Relaxed structures from a DFT study of these cases:
- HfCl4 adsorbed on hydroxylated hexagonal La2O3(0001), with 10.0 OH per nm²
- the reaction HfCl4 → HfCl3* + Cl* on hydroxylated hexagonal La2O3(0001), with 10.0 OH per nm²
- the reaction O-H* + HfCl4 → O-HfCl3* + HCl on hydroxylated hexagonal La2O3(0001), with 10.0 OH per nm²

They can include metastable forms and reference structures, such as a clean host or a free molecule. Learned potentials proposed many of the starting structures, and made any amorphous part.

A slab (Cl4H12HfLa36O60), relaxed in r2SCAN+rVV10 with the first 45 atoms held:
113
Lattice="11.7859 0 0 -5.893 10.2069 0 0 0 30" pbc="T T F"
O 1.963 1.134 6
O 5.892 1.134 6
O 9.82 1.134 6
O -0.001 4.536 6
O 3.927 4.536 6
O 7.856 4.536 6
O -1.966 7.938 6
O 1.963 7.938 6
O 5.892 7.938 6
La -0.001 2.267 6.603
La 3.928 2.267 6.603
La 7.856 2.267 6.603
La -1.965 5.67 6.603
La 1.963 5.67 6.603
La 5.892 5.67 6.603
La -3.93 9.072 6.603
La -0.001 9.072 6.603
La 3.928 9.072 6.603
O 3.926 0 8.106
O 7.855 0 8.106
O 11.784 0 8.106
O 1.962 3.402 8.106
O 5.891 3.402 8.106
O 9.82 3.402 8.106
O -0.002 6.805 8.106
O 3.926 6.805 8.106
O 7.855 6.805 8.106
La 1.96 1.131 9.585
La 5.888 1.131 9.585
La 9.817 1.131 9.585
La -0.005 4.533 9.585
La 3.924 4.533 9.585
La 7.853 4.533 9.585
La -1.969 7.936 9.585
La 1.96 7.936 9.585
La 5.888 7.936 9.585
O -0.004 2.265 10.241
O 3.924 2.265 10.241
O 7.853 2.265 10.241
O -1.968 5.668 10.241
O 1.96 5.668 10.241
O 5.889 5.668 10.241
O -3.933 9.07 10.241
O -0.004 9.07 10.241
O 3.924 9.07 10.241
O 5.887 1.012 12.027
O 1.925 1.188 12.013
O 9.851 1.189 12.008
O 5.896 7.96 11.952
O 4.005 4.565 12.087
O 7.773 4.56 12.09
O -0.008 4.583 12.233
O -1.945 7.879 12.177
O 1.931 7.875 12.193
La 3.933 2.212 12.691
La 7.84 2.208 12.686
La -0.009 9.039 12.686
La -4.001 9.138 12.74
La 4.004 9.138 12.718
La -0.003 2.228 12.764
La -2.072 5.6 12.759
La 2.055 5.589 12.757
La 5.889 5.809 12.751
O 5.875 10.16 14.111
O 5.891 2.695 14.288
O 2.599 3.232 14.328
O 4.125 7.247 14.278
O -4.135 7.274 14.301
O 8.171 0.099 14.437
O 3.624 0.161 14.448
O 9.14 3.182 14.361
H 5.883 3.602 14.693
O -1.785 5.792 15.139
O -0.021 8.6 15.083
O -0.008 2.605 15.205
O 1.716 5.85 15.162
O 5.889 5.138 15.261
La 2.232 8.038 15.684
La 5.868 0.715 15.781
La 1.911 1.417 15.782
La 9.877 1.387 15.772
La -2.219 7.991 15.784
La 3.699 4.566 15.935
La 5.892 7.676 15.852
La 8.057 4.517 15.963
La -0.016 4.704 16.204
O -4.158 9.344 16.728
O 4.109 9.335 16.745
O 7.606 2.128 16.825
O 4.211 2.226 16.785
O 3.922 6.591 17.192
O 7.838 6.574 17.218
O 1.899 3.669 17.343
O -1.919 3.733 17.409
O 1.225 9.387 17.571
H -4.497 9.516 17.619
H 4.468 9.525 17.624
O -1.37 9.64 17.581
H 4.178 2.199 17.749
O -0.557 6.957 17.654
H 7.625 2.113 17.789
H 2.02 9.693 18.025
H -2.192 9.949 17.975
H -3.804 6.806 18.144
H 3.688 6.793 18.106
Cl -0.024 1.222 18.212
H -1.736 3.282 18.24
H 1.738 3.32 18.226
H -1.16 6.434 18.207
Hf -0.149 8.612 18.971
Cl 1.695 7.365 19.915
Cl -2.168 7.838 20.092
Cl 5.974 0.436 20.246

A slab (H12La36O60), relaxed in r2SCAN+rVV10 with the first 45 atoms held:
108
Lattice="11.7859 0 0 -5.893 10.2069 0 0 0 30" pbc="T T F"
O 1.963 1.134 6
O 5.892 1.134 6
O 9.82 1.134 6
O -0.001 4.536 6
O 3.927 4.536 6
O 7.856 4.536 6
O -1.966 7.938 6
O 1.963 7.938 6
O 5.892 7.938 6
La -0.001 2.267 6.603
La 3.928 2.267 6.603
La 7.856 2.267 6.603
La -1.965 5.67 6.603
La 1.963 5.67 6.603
La 5.892 5.67 6.603
La -3.93 9.072 6.603
La -0.001 9.072 6.603
La 3.928 9.072 6.603
O 3.926 0 8.106
O 7.855 0 8.106
O 11.784 0 8.106
O 1.962 3.402 8.106
O 5.891 3.402 8.106
O 9.82 3.402 8.106
O -0.002 6.805 8.106
O 3.926 6.805 8.106
O 7.855 6.805 8.106
La 1.96 1.131 9.585
La 5.888 1.131 9.585
La 9.817 1.131 9.585
La -0.005 4.533 9.585
La 3.924 4.533 9.585
La 7.853 4.533 9.585
La -1.969 7.936 9.585
La 1.96 7.936 9.585
La 5.888 7.936 9.585
O -0.004 2.265 10.241
O 3.924 2.265 10.241
O 7.853 2.265 10.241
O -1.968 5.668 10.241
O 1.96 5.668 10.241
O 5.889 5.668 10.241
O -3.933 9.07 10.241
O -0.004 9.07 10.241
O 3.924 9.07 10.241
O 1.94 1.127 11.947
O 5.884 1.068 12.039
O 9.852 1.148 11.962
O 5.874 7.971 11.993
O 0.004 4.603 12.127
O -1.949 7.913 12.125
O 1.923 7.881 12.133
O 3.975 4.555 12.178
O 7.804 4.574 12.194
La 3.869 2.208 12.7
La 7.898 2.211 12.664
La 0.027 2.261 12.698
La -2.002 5.646 12.7
La -3.963 9.11 12.749
La 0.001 9.084 12.688
La 3.922 9.097 12.711
La 2.015 5.602 12.785
La 5.883 5.811 12.8
O 5.977 2.864 14.174
O 2.056 3.055 14.157
O 3.584 0.062 14.337
O 8.101 0.183 14.273
O -0.053 0.322 14.275
O 9.689 3.102 14.312
O -4.164 7.228 14.325
O 4.092 7.39 14.395
H 5.857 3.72 14.684
O -1.719 5.87 15.036
O -0.012 8.69 15.043
O 1.698 5.78 15.147
O 5.841 5.152 15.333
La 9.855 1.112 15.616
La 5.864 0.86 15.67
La 8.125 4.583 15.709
La 1.958 1.323 15.832
La -2.123 7.978 15.842
La 5.833 7.516 15.965
La 2.009 7.911 15.985
La 3.555 4.349 16.05
La -0.054 4.621 16.249
O 4.126 2.048 16.471
O 7.753 2.279 16.625
O -4.208 9.274 16.768
O 4.092 9.207 16.863
O -0.298 2.006 17.023
O 1.782 3.544 17.13
O 7.91 6.535 17.202
O 3.841 6.417 17.333
O -0.037 6.868 17.252
O 1.113 9.737 17.545
H 7.745 2.346 17.585
H 0.362 2.431 17.605
O -2.151 4.346 17.594
H -4.073 9.035 17.691
H 4.178 9.257 17.82
O -1.403 9.636 17.804
H 4.207 0.357 17.876
H -0.392 9.624 17.936
H -3.47 6.106 17.966
H -2.009 3.52 18.067
H -0.121 7.013 18.198
H 1.687 10.17 18.18
H 3.761 6.442 18.29

A slab (Cl3H11HfLa36O60), relaxed in r2SCAN+rVV10 with the first 45 atoms held:
111
Lattice="11.7859 0 0 -5.893 10.2069 0 0 0 30" pbc="T T F"
O 1.963 1.134 6
O 5.892 1.134 6
O 9.82 1.134 6
O -0.001 4.536 6
O 3.927 4.536 6
O 7.856 4.536 6
O -1.966 7.938 6
O 1.963 7.938 6
O 5.892 7.938 6
La -0.001 2.267 6.603
La 3.928 2.267 6.603
La 7.856 2.267 6.603
La -1.965 5.67 6.603
La 1.963 5.67 6.603
La 5.892 5.67 6.603
La -3.93 9.072 6.603
La -0.001 9.072 6.603
La 3.928 9.072 6.603
O 3.926 0 8.106
O 7.855 0 8.106
O 11.784 0 8.106
O 1.962 3.402 8.106
O 5.891 3.402 8.106
O 9.82 3.402 8.106
O -0.002 6.805 8.106
O 3.926 6.805 8.106
O 7.855 6.805 8.106
La 1.96 1.131 9.585
La 5.888 1.131 9.585
La 9.817 1.131 9.585
La -0.005 4.533 9.585
La 3.924 4.533 9.585
La 7.853 4.533 9.585
La -1.969 7.936 9.585
La 1.96 7.936 9.585
La 5.888 7.936 9.585
O -0.004 2.265 10.241
O 3.924 2.265 10.241
O 7.853 2.265 10.241
O -1.968 5.668 10.241
O 1.96 5.668 10.241
O 5.889 5.668 10.241
O -3.933 9.07 10.241
O -0.004 9.07 10.241
O 3.924 9.07 10.241
O 1.926 1.145 11.952
O 5.886 1.075 11.996
O 9.851 1.157 11.971
O 5.895 7.972 11.981
O -0.013 4.57 12.149
O -1.911 7.897 12.108
O 1.925 7.916 12.146
O 7.818 4.532 12.197
O 3.946 4.557 12.18
La -0.008 2.218 12.727
La 3.879 2.199 12.672
La 7.88 2.176 12.715
La 1.988 5.648 12.737
La -2.018 5.658 12.732
La 5.885 5.799 12.733
La -3.953 9.089 12.718
La -0.01 9.114 12.69
La 3.972 9.124 12.751
O 0.179 0.123 14.106
O 5.787 2.708 14.238
O 3.671 0.149 14.316
O 2.154 3.067 14.301
O -4.014 7.093 14.256
O 4.067 7.217 14.254
O 8.194 0.145 14.37
O 9.497 2.999 14.39
H 5.873 3.594 14.674
O -0.001 8.707 15.027
O -1.562 5.748 15.119
O 1.679 5.787 15.135
O 5.855 5.14 15.162
La 1.914 1.101 15.644
La 3.659 4.555 15.724
La 8.128 4.642 15.701
La 5.903 7.549 15.831
La 2.098 8 15.838
La 5.713 0.781 15.899
La -2.011 7.901 15.94
La 9.478 1.298 16.015
La 0.051 4.709 16.444
O -0.05 2.187 16.61
O 7.365 2.483 16.618
O -4.133 9.102 16.579
O 4.435 9.335 16.661
O 3.879 2.222 16.838
O 3.858 6.636 17.083
O 7.881 6.476 17.211
O 0.033 6.933 17.32
O 1.737 9.969 17.282
O -2.098 3.904 17.458
H 4.132 9.112 17.549
H -4.14 9.206 17.539
O -1.325 9.634 17.529
H 0.089 2.002 17.551
H 7.202 2.663 17.553
O 2.167 4.185 17.754
H 3.855 6.32 17.993
H -1.973 9.999 18.141
H 7.83 6.305 18.155
H -0.032 7.407 18.154
H 1.361 9.934 18.167
H 9.432 3.939 18.384
Cl 5.423 4.254 18.512
Hf 3.287 2.941 18.602
Cl 1.783 0.966 18.891
Cl 3.382 3.11 21.011

A slab (Cl3H11HfLa36O60), relaxed in r2SCAN+rVV10 with the first 45 atoms held:
111
Lattice="11.7859 0 0 -5.893 10.2069 0 0 0 30" pbc="T T F"
O 1.963 1.134 6
O 5.892 1.134 6
O 9.82 1.134 6
O -0.001 4.536 6
O 3.927 4.536 6
O 7.856 4.536 6
O -1.966 7.938 6
O 1.963 7.938 6
O 5.892 7.938 6
La -0.001 2.267 6.603
La 3.928 2.267 6.603
La 7.856 2.267 6.603
La -1.965 5.67 6.603
La 1.963 5.67 6.603
La 5.892 5.67 6.603
La -3.93 9.072 6.603
La -0.001 9.072 6.603
La 3.928 9.072 6.603
O 3.926 0 8.106
O 7.855 0 8.106
O 11.784 0 8.106
O 1.962 3.402 8.106
O 5.891 3.402 8.106
O 9.82 3.402 8.106
O -0.002 6.805 8.106
O 3.926 6.805 8.106
O 7.855 6.805 8.106
La 1.96 1.131 9.585
La 5.888 1.131 9.585
La 9.817 1.131 9.585
La -0.005 4.533 9.585
La 3.924 4.533 9.585
La 7.853 4.533 9.585
La -1.969 7.936 9.585
La 1.96 7.936 9.585
La 5.888 7.936 9.585
O -0.004 2.265 10.241
O 3.924 2.265 10.241
O 7.853 2.265 10.241
O -1.968 5.668 10.241
O 1.96 5.668 10.241
O 5.889 5.668 10.241
O -3.933 9.07 10.241
O -0.004 9.07 10.241
O 3.924 9.07 10.241
O 1.933 1.146 11.939
O 5.886 1.078 11.992
O 9.86 1.139 11.979
O 5.888 7.969 11.987
O -0.017 4.571 12.131
O -1.91 7.898 12.119
O 1.924 7.938 12.124
O 7.824 4.528 12.201
O 3.941 4.55 12.226
La 0.011 2.216 12.745
La 3.878 2.186 12.678
La 7.893 2.169 12.714
La -2.012 5.656 12.725
La 1.971 5.677 12.698
La 5.892 5.796 12.746
La -3.96 9.099 12.722
La -0.015 9.125 12.697
La 3.965 9.111 12.757
O 0.219 0.143 14.14
O 5.849 2.691 14.228
O 4.049 7.151 14.229
O 3.642 0.151 14.28
O 2.076 3.037 14.295
O -4.025 7.102 14.267
O 8.185 0.145 14.377
O 9.531 2.982 14.404
H 5.879 3.561 14.705
O -0.026 8.732 15.037
O -1.579 5.744 15.109
O 1.588 5.837 15.071
O 5.867 5.118 15.202
La 3.587 4.625 15.568
La 1.967 1.076 15.696
La 8.14 4.62 15.707
La 5.76 0.81 15.936
La 5.879 7.521 15.858
La -2.056 7.902 15.888
La 2.048 8.002 15.874
La 9.505 1.281 16.015
La 0.054 4.655 16.397
O 4.328 9.267 16.614
O -0.027 2.106 16.678
O 4.05 2.456 16.695
O 7.406 2.506 16.693
O -4.303 9.123 16.655
O 3.832 6.576 17.055
O 7.878 6.462 17.21
O 0.006 6.921 17.303
O -1.73 9.787 17.295
O 1.71 9.967 17.312
O -2.05 3.923 17.463
H 4.087 9.079 17.529
H 0.124 2.009 17.63
H 7.243 2.488 17.648
O 2.207 4.092 17.6
H -3.981 9.181 17.563
H 3.818 6.224 17.957
H 7.894 6.36 18.166
H 0.012 7.212 18.22
H -1.566 10.082 18.2
H 1.402 10.154 18.207
H 9.446 3.893 18.377
Hf 3.479 2.945 18.467
Cl 1.876 1.267 19.189
Cl 5.543 1.516 19.282
Cl 4.671 4.781 19.526

A slab (Cl4H12HfLa36O60), relaxed in r2SCAN+rVV10 with the first 45 atoms held:
113
Lattice="11.7859 0 0 -5.893 10.2069 0 0 0 30" pbc="T T F"
O 1.963 1.134 6
O 5.891 1.134 6
O 9.82 1.134 6
O -0.001 4.536 6
O 3.927 4.536 6
O 7.856 4.536 6
O -1.966 7.938 6
O 1.963 7.938 6
O 5.891 7.938 6
La -0.001 2.267 6.603
La 3.928 2.267 6.603
La 7.856 2.267 6.603
La -1.965 5.67 6.603
La 1.963 5.67 6.603
La 5.892 5.67 6.603
La -3.93 9.072 6.603
La -0.001 9.072 6.603
La 3.928 9.072 6.603
O 3.926 0 8.106
O 7.855 0 8.106
O 11.784 0 8.106
O 1.962 3.402 8.106
O 5.891 3.402 8.106
O 9.82 3.402 8.106
O -0.002 6.805 8.106
O 3.926 6.805 8.106
O 7.855 6.805 8.106
La 1.96 1.131 9.585
La 5.888 1.131 9.585
La 9.817 1.131 9.585
La -0.005 4.533 9.585
La 3.924 4.533 9.585
La 7.853 4.533 9.585
La -1.969 7.936 9.585
La 1.96 7.936 9.585
La 5.888 7.936 9.585
O -0.004 2.265 10.241
O 3.924 2.265 10.241
O 7.853 2.265 10.241
O -1.968 5.668 10.241
O 1.96 5.668 10.241
O 5.889 5.668 10.241
O -3.933 9.07 10.241
O -0.004 9.07 10.241
O 3.924 9.07 10.241
O 5.902 7.956 11.949
O 5.872 1.045 12.013
O 1.889 1.169 12.039
O 9.877 1.171 12.057
O 7.794 4.549 12.072
O 3.989 4.57 12.105
O -1.901 7.877 12.138
O 1.929 7.912 12.132
O -0.021 4.557 12.255
La 3.899 2.224 12.673
La 7.844 2.203 12.696
La 2.038 5.646 12.739
La 5.9 5.796 12.699
La -3.957 9.087 12.726
La 0.002 9.079 12.69
La -0.005 2.248 12.794
La -2.082 5.621 12.777
La 3.986 9.093 12.751
O 4.087 7.17 14.237
O 5.966 9.887 14.211
O 5.821 2.742 14.268
O 2.47 3.231 14.312
O -3.96 7.218 14.286
O 3.673 0.216 14.389
O 8.099 0.194 14.443
O 9.148 3.195 14.378
H 5.939 3.665 14.624
O 5.971 5.185 15.11
O 1.704 5.873 15.095
O -0.038 8.727 15.083
O -1.667 5.727 15.173
O -0.031 2.374 15.358
La 1.954 1.243 15.681
La 3.783 4.672 15.705
La 5.917 7.783 15.712
La 5.78 0.815 15.787
La 9.707 1.378 15.832
La -2.075 7.873 15.904
La 2.055 8.012 15.943
La 8.051 4.571 15.973
La 0.069 4.61 16.178
O -4.084 9.248 16.666
O 7.504 2.252 16.78
O 4.245 9.413 16.793
O 3.932 2.262 16.854
O 3.91 6.718 17.11
O 7.948 6.583 17.264
O 0.096 6.802 17.296
O -1.831 3.538 17.373
H -4.067 9.3 17.629
O 1.179 9.656 17.575
H 7.306 2.377 17.717
O 2.276 4.196 17.684
H 4.157 9.06 17.684
O -1.291 9.412 17.777
H -0.263 9.392 17.894
H 4.091 6.413 18.007
H 7.792 6.578 18.213
H 0.036 7.113 18.204
H -1.964 3.451 18.322
Cl 5.596 4.374 18.348
H 1.567 10.128 18.317
H 2.075 4.87 18.35
H -1.607 9.948 18.523
Hf 3.586 2.829 18.707
Cl 1.622 1.307 18.816
Cl 5.033 1.306 19.941
Cl 2.939 4.277 20.575

A slab (H12La36O60), relaxed in r2SCAN+rVV10 with the first 45 atoms held:
108
Lattice="11.7859 0 0 -5.893 10.2069 0 0 0 30" pbc="T T F"
O 1.963 1.134 6
O 5.891 1.134 6
O 9.82 1.134 6
O -0.001 4.536 6
O 3.927 4.536 6
O 7.856 4.536 6
O -1.966 7.938 6
O 1.963 7.938 6
O 5.891 7.938 6
La -0.001 2.267 6.603
La 3.928 2.267 6.603
La 7.856 2.267 6.603
La -1.965 5.67 6.603
La 1.963 5.67 6.603
La 5.892 5.67 6.603
La -3.93 9.072 6.603
La -0.001 9.072 6.603
La 3.928 9.072 6.603
O 3.926 0 8.106
O 7.855 0 8.106
O 11.784 0 8.106
O 1.962 3.402 8.106
O 5.891 3.402 8.106
O 9.82 3.402 8.106
O -0.002 6.805 8.106
O 3.926 6.805 8.106
O 7.855 6.805 8.106
La 1.96 1.131 9.585
La 5.888 1.131 9.585
La 9.817 1.131 9.585
La -0.005 4.533 9.585
La 3.924 4.533 9.585
La 7.853 4.533 9.585
La -1.969 7.936 9.585
La 1.96 7.936 9.585
La 5.888 7.936 9.585
O -0.004 2.265 10.241
O 3.924 2.265 10.241
O 7.853 2.265 10.241
O -1.968 5.668 10.241
O 1.96 5.668 10.241
O 5.889 5.668 10.241
O -3.933 9.07 10.241
O -0.004 9.07 10.241
O 3.924 9.07 10.241
O 5.882 1.043 12.03
O 1.891 1.157 12.04
O 9.893 1.187 12.038
O 5.887 7.921 11.966
O 3.984 4.577 12.073
O 7.789 4.583 12.082
O -1.937 7.885 12.131
O 1.915 7.887 12.142
O 0.008 4.572 12.253
La 3.904 2.231 12.653
La 7.863 2.223 12.664
La -2.048 5.628 12.74
La 5.882 5.771 12.729
La -0.009 9.062 12.672
La 0.007 2.262 12.791
La 2.065 5.629 12.804
La -3.988 9.085 12.752
La 3.967 9.106 12.751
O 5.882 2.868 14.147
O 5.883 9.859 14.242
O 2.509 3.251 14.269
O 9.216 3.251 14.319
O -4.036 7.189 14.348
O 4.018 7.295 14.325
O 3.632 0.122 14.376
O 8.148 0.24 14.384
H 5.888 3.739 14.636
O -0.004 8.696 15.039
O -1.666 5.847 15.122
O 1.746 5.806 15.207
O -0.037 2.395 15.303
O 5.858 5.196 15.265
La 5.812 0.889 15.654
La 2.027 1.345 15.738
La 9.734 1.383 15.744
La 5.846 7.807 15.74
La 8.081 4.687 15.81
La 3.721 4.446 15.947
La -2.072 7.985 15.882
La 2.033 7.985 15.953
La 0.017 4.622 16.2
O 4.105 2.116 16.635
O 7.489 2.385 16.675
O -4.189 9.379 16.818
O 4.117 9.42 16.88
O 3.888 6.582 17.271
O 7.955 6.609 17.304
O -0.07 6.902 17.301
O 1.804 3.528 17.42
O -1.915 3.578 17.371
H 7.543 2.394 17.634
O 1.101 9.751 17.553
H -4.02 9.104 17.724
H 4.206 0.482 17.779
H 4.099 9.088 17.783
O -1.424 9.743 17.809
H -0.417 9.72 17.952
H 7.592 0.007 18.143
H 2.314 3.158 18.146
H 3.898 6.548 18.231
H -0.019 7.234 18.202
H -2.017 3.569 18.326
H -3.744 6.601 18.26
